Relaxed crystal structures

Na2BaMgI6 (R3), relaxed in r2SCAN:
{"group": "R3", "cell": {"a": 8.004, "c": 21.92}, "sites": [["Mg", "3a", 0, 0, 0], ["Ba", "3a", 0, 0, 0.5077], ["Na", "3a", 0, 0, 0.3184], ["Na", "3a", 0, 0, 0.8091], ["I", "9b", 0.0119, 0.3187, 0.0723], ["I", "9b", 0.6137, 0.9683, 0.5825]]}

K2BaMgI6 (Cmc21), relaxed in r2SCAN:
{"group": "Cmc2_1", "cell": {"a": 13.673, "b": 16.828, "c": 8.117}, "sites": [["K", "8b", 0.1765, 0.0987, 0], ["Ba", "4a", 0, 0.4019, 0.0809], ["Mg", "4a", 0, 0.2006, 0.4505], ["I", "8b", 0.3409, 0.0305, 0.2869], ["I", "8b", 0.1582, 0.2669, 0.2914], ["I", "4a", 0, 0.2215, 0.7862], ["I", "4a", 0, 0.0469, 0.3393]]}

Na2BaBeI6 (Cmc21), relaxed in r2SCAN:
{"group": "Cmc2_1", "cell": {"a": 12.742, "b": 16.08, "c": 7.753}, "sites": [["Na", "8b", 0.178, 0.0893, 0], ["Ba", "4a", 0, 0.3904, 0.092], ["Be", "4a", 0, 0.1963, 0.4809], ["I", "8b", 0.3309, 0.0326, 0.2838], ["I", "8b", 0.1557, 0.2605, 0.3585], ["I", "4a", 0, 0.2051, 0.8017], ["I", "4a", 0, 0.0532, 0.3852]]}

KNaBaMgI6 (Cc), relaxed in r2SCAN:
{"group": "Cc", "cell": {"a": 13.278, "b": 16.577, "c": 8.12, "beta": 95}, "sites": [["Na", "4a", 0.175, 0.0884, 0], ["K", "4a", 0.814, 0.094, 0.0897], ["Ba", "4a", -0.0203, 0.3988, 0.1372], ["Mg", "4a", -0.0054, 0.2032, 0.5357], ["I", "4a", 0.3118, 0.0334, 0.3094], ["I", "4a", 0.639, 0.0351, 0.3563], ["I", "4a", 0.1482, 0.2676, 0.3739], ["I", "4a", 0.8259, 0.2711, 0.3686], ["I", "4a", -0.0041, 0.2157, 0.8746], ["I", "4a", -0.0084, 0.0445, 0.446]]}

Na2BaMgI6 (P21), relaxed in r2SCAN:
{"group": "P2_1", "cell": {"a": 7.935, "b": 8.457, "c": 11.404, "beta": 88.98}, "sites": [["Ba", "2a", 0.7163, 0.095, 0.0008], ["Na", "2a", 0.752, 0.929, 0.5028], ["Mg", "2a", 0.2444, -0.0068, 0.7395], ["Na", "2a", 0.7619, 0.4943, 0.7335], ["I", "2a", 0.4301, 0.2956, 0.8143], ["I", "2a", 0.1036, 0.68, 0.6967], ["I", "2a", 0.5565, 0.816, 0.8077], ["I", "2a", 0.9304, 0.1552, 0.6976], ["I", "2a", 0.1371, 0.9784, 0.9941], ["I", "2a", 0.3773, 0.0616, 0.5121]]}

BaI2 (P-3m1), relaxed in r2SCAN:
{"group": "P-3m1", "cell": {"a": 5.165, "c": 7.113}, "sites": [["Ba", "1a", 0, 0, 0], ["I", "2d", "1/3", "2/3", 0.2502]]}

Na2BaMgI6 (Pc), relaxed in r2SCAN:
{"group": "Pn", "cell": {"a": 7.729, "b": 8.495, "c": 11.456, "beta": 89.74}, "sites": [["Ba", "2a", 0.968, 0.8539, 0.25], ["Na", "2a", 0.0553, 0.6465, 0.7506], ["Mg", "2a", 0.5097, 0.7434, -0.0031], ["Na", "2a", 0.0082, 0.2517, 0.0011], ["I", "2a", 0.6688, 0.0564, 0.0602], ["I", "2a", 0.3343, 0.4498, 0.9326], ["I", "2a", 0.8141, 0.5669, 0.0624], ["I", "2a", 0.191, 0.9172, 0.9381], ["I", "2a", 0.3855, 0.7057, 0.2386], ["I", "2a", 0.653, 0.778, 0.7602]]}

Na2BaMgI6 (P21), relaxed in r2SCAN:
{"group": "P2_1", "cell": {"a": 9.115, "b": 11.367, "c": 7.636, "beta": 107.66}, "sites": [["Mg", "2a", 0.7454, 0, -0.0012], ["Na", "2a", 0.25, 0.0065, -0.0001], ["Ba", "2a", 0.8753, 0.2594, 0.497], ["Na", "2a", 0.3913, 0.3184, 0.5524], ["I", "2a", 0.05, 0.0568, 0.2724], ["I", "2a", 0.5803, 0.0698, 0.2542], ["I", "2a", 0.9145, 0.9457, 0.7271], ["I", "2a", 0.4452, 0.9424, 0.7163], ["I", "2a", 0.7103, 0.2436, 0.8496], ["I", "2a", 0.7793, 0.763, 0.1526]]}
